Relaxed point defects in BeTe (P42/mnm)

Each is one defect in a periodic cell, named by the atoms that it adds and removes. Nearby atoms may have rearranged, and its site needn't be the most stable one. Unless it was free, the lattice is the bulk crystal's, which may come from another functional.

One interstitial H atom (Be24HTe24, charge +1), loosely relaxed in r2SCAN:
49
Lattice="6.8798 6.8798 0 -6.8798 6.8798 0 0 0 12.0433" pbc="T T T"
Te -2.164 4.749 0.001
Te 4.707 4.754 0
Be 2.354 5.137 0
Te -4.724 8.686 0.002
Te 2.127 8.976 0.001
Be 4.602 9.146 0.001
Be -2.242 9.175 0.001
Be 2.247 11.447 0
Te 1.26 5.57 2.048
Be -1.225 5.729 2.003
Be 5.676 5.699 2.031
Be 1.144 8.069 2.025
Te -1.321 8.208 2.011
Te 5.551 8.175 2.011
Te 1.259 12.365 2.021
Be -5.771 7.934 2.095
Be 2.263 4.571 4.032
Te 4.716 4.742 4.027
Te -2.16 4.751 4.011
Te -4.753 8.976 4.016
Te 2.131 8.981 4.03
Be -2.283 9.148 4.03
Be 4.598 9.152 4.022
Be 2.254 11.445 4.038
Te -1.312 1.313 6.023
Te 1.272 5.531 6.022
Be -1.197 5.705 6.023
Be 5.69 5.719 6.022
Be -5.729 8.018 6.022
Be 1.156 8.007 6.022
Te -1.311 8.178 6.023
Te 1.276 12.425 6.022
Be 2.264 4.572 8.012
Te -2.16 4.75 8.034
Te 4.717 4.742 8.017
Te -4.753 8.977 8.03
Te 2.131 8.979 8.014
Be -2.283 9.149 8.016
Be 4.598 9.151 8.023
Be 2.254 11.444 8.005
Te 1.259 5.571 9.996
Be -1.226 5.729 10.043
Be 5.677 5.699 10.013
Be -5.77 7.933 9.951
Be 1.144 8.07 10.02
Te -1.321 8.209 10.034
Te 5.552 8.175 10.034
Te 1.26 12.364 10.023
H 1.551 3.408 12.042

One interstitial H atom (Be24HTe24, charge -1), relaxed in r2SCAN:
49
Lattice="6.8798 6.8798 0 -6.8798 6.8798 0 0 0 12.0433" pbc="T T T"
Te -2.326 4.891 0.006
Te -4.596 8.902 0.009
Be -2.233 2.373 0.063
Be 2.193 4.538 0.065
Te -1.198 1.488 2.009
Te 1.149 5.42 2.009
Be 5.566 5.932 2.009
Be -2.188 6.287 2.01
H -3.461 6.897 2.01
Be -4.738 7.502 2.009
Be 1.268 7.854 2.011
Te -1.123 8.459 2.01
Te 1.076 12.209 2.009
Be -2.234 2.372 3.956
Be 2.192 4.538 3.953
Te -2.327 4.889 4.011
Te 4.629 4.923 4.03
Te -4.599 8.901 4.01
Te 2.21 8.861 4.03
Be -2.166 9.329 4.044
Be 2.122 11.336 4.04
Te -1.208 1.461 6.005
Te 1.169 5.45 6.003
Be -1.294 5.818 6.002
Be 5.6 5.852 6.034
Be 1.24 7.938 6.036
Be -5.626 7.972 6.004
Te -1.206 8.31 6.036
Te 1.167 12.36 6.032
Be -2.185 2.38 8.031
Be 2.144 4.532 8.03
Te -2.256 4.873 8.03
Te 4.606 4.878 8.03
Te -4.666 8.919 8.032
Te 2.234 8.913 8.031
Be -2.209 9.258 8.032
Be 2.167 11.413 8.03
Be 5.6 5.852 10.025
Be 1.242 7.939 10.028
Te -1.203 8.31 10.026
Te 1.166 12.36 10.03
Te -1.208 1.461 10.057
Te 1.171 5.451 10.058
Be -1.292 5.819 10.058
Be -5.626 7.972 10.06
Te 4.631 4.923 12.031
Te 2.211 8.86 12.035
Be -2.164 9.329 12.019
Be 2.122 11.336 12.02

One interstitial H atom (Be48HTe48, atomic moments summing to 0.6 μB), relaxed in r2SCAN:
97
Lattice="-13.7595 0 0 0 -13.7595 0 -6.8798 -6.8798 12.0433" pbc="T T T"
Te -4.712 -11.643 0
Be -9.096 -11.504 0.002
Be -2.238 -11.478 0.001
H -12.052 -10.178 0.001
Be -4.601 -9.165 -0.001
Te -9.086 -9.034 0.001
Te -2.126 -9 0
Be -11.524 -8.855 -0.001
Te -11.637 -4.76 -0.001
Te -4.764 -4.763 -0.001
Be -9.161 -4.596 0.001
Be -2.296 -4.588 0.002
Be -11.51 -2.299 -0.001
Be -4.627 -2.29 -0.001
Te -9.037 -2.116 0.002
Te -2.16 -2.123 0.002
Be -12.576 -12.725 2.044
Be -5.676 -12.611 2.007
Te -1.273 -12.454 2.002
Te -8.137 -12.439 2.026
Te -5.595 -8.209 1.998
Be -8.076 -8.057 1.993
Be -1.179 -8.014 2.011
Be -12.612 -5.664 2.042
Be -5.721 -5.733 2.008
Te -8.193 -5.575 2.005
Te -1.325 -5.541 2.004
Te -12.504 -1.422 2.045
Te -5.59 -1.328 2.004
Be -8.06 -1.154 2.008
Be -1.203 -1.175 2.017
Te -12.476 -8.108 2.063
Te -15.921 -15.879 4.029
Te -9.027 -15.885 4.016
Te -11.611 -11.648 3.995
Te -4.722 -11.649 4.013
Be -16.011 -11.48 4.006
Be -9.14 -11.48 4.019
Be -11.493 -9.161 4.011
Be -4.622 -9.169 4.005
Te -15.909 -9 4.007
Te -9.026 -9.005 4.017
Te -11.613 -4.762 4.049
Te -4.748 -4.766 4.013
Be -16.039 -4.594 4.017
Be -9.144 -4.603 4.018
Be -4.629 -2.293 4.011
Be -11.496 -2.313 4.05
Te -12.465 -15.077 6.031
Te -5.595 -15.098 6.016
Be -14.937 -14.913 6.028
Be -8.064 -14.924 6.024
Be -12.581 -12.602 6.012
Be -5.706 -12.622 6.009
Te -15.05 -12.437 6.018
Te -8.179 -12.448 6.028
Te -12.477 -8.22 6.025
Te -5.586 -8.198 6.011
Be -14.945 -8.045 6.022
Be -8.058 -8.034 6.019
Be -12.587 -5.743 6.035
Be -5.699 -5.722 6.029
Te -15.059 -5.568 6.017
Te -8.168 -5.558 6.027
Be -11.5 -16.048 8.036
Be -4.613 -16.039 8.03
Te -15.905 -15.885 8.029
Te -9.029 -15.879 8.038
Te -11.629 -11.644 8.025
Te -4.734 -11.641 7.996
Be -16.024 -11.482 8.028
Be -9.16 -11.474 8.027
Be -11.51 -9.172 8.03
Be -4.616 -9.191 7.993
Te -15.908 -9.004 8.033
Te -9.044 -9 8.016
Te -11.602 -4.768 8.029
Te -4.728 -4.767 8.046
Be -16.017 -4.6 8.027
Be -9.13 -4.6 8.038
Be -12.555 -19.49 10.035
Te -15.015 -19.318 10.023
Te -8.152 -19.332 10.043
Te -12.474 -15.088 10.044
Te -19.356 -14.987 9.978
Be -8.059 -14.893 10.034
Be -12.598 -12.612 10.033
Te -15.07 -12.453 10.041
Be -5.734 -12.543 10.002
Te -8.206 -12.42 10.042
Te -19.386 -8.3 9.997
Te -12.468 -8.206 10.037
Be -8.085 -8.054 10.028
Be -14.938 -8.034 10.039
Be -19.455 -5.844 9.995
Be -14.954 -14.935 10.052
Te -18.324 -19.049 12.041
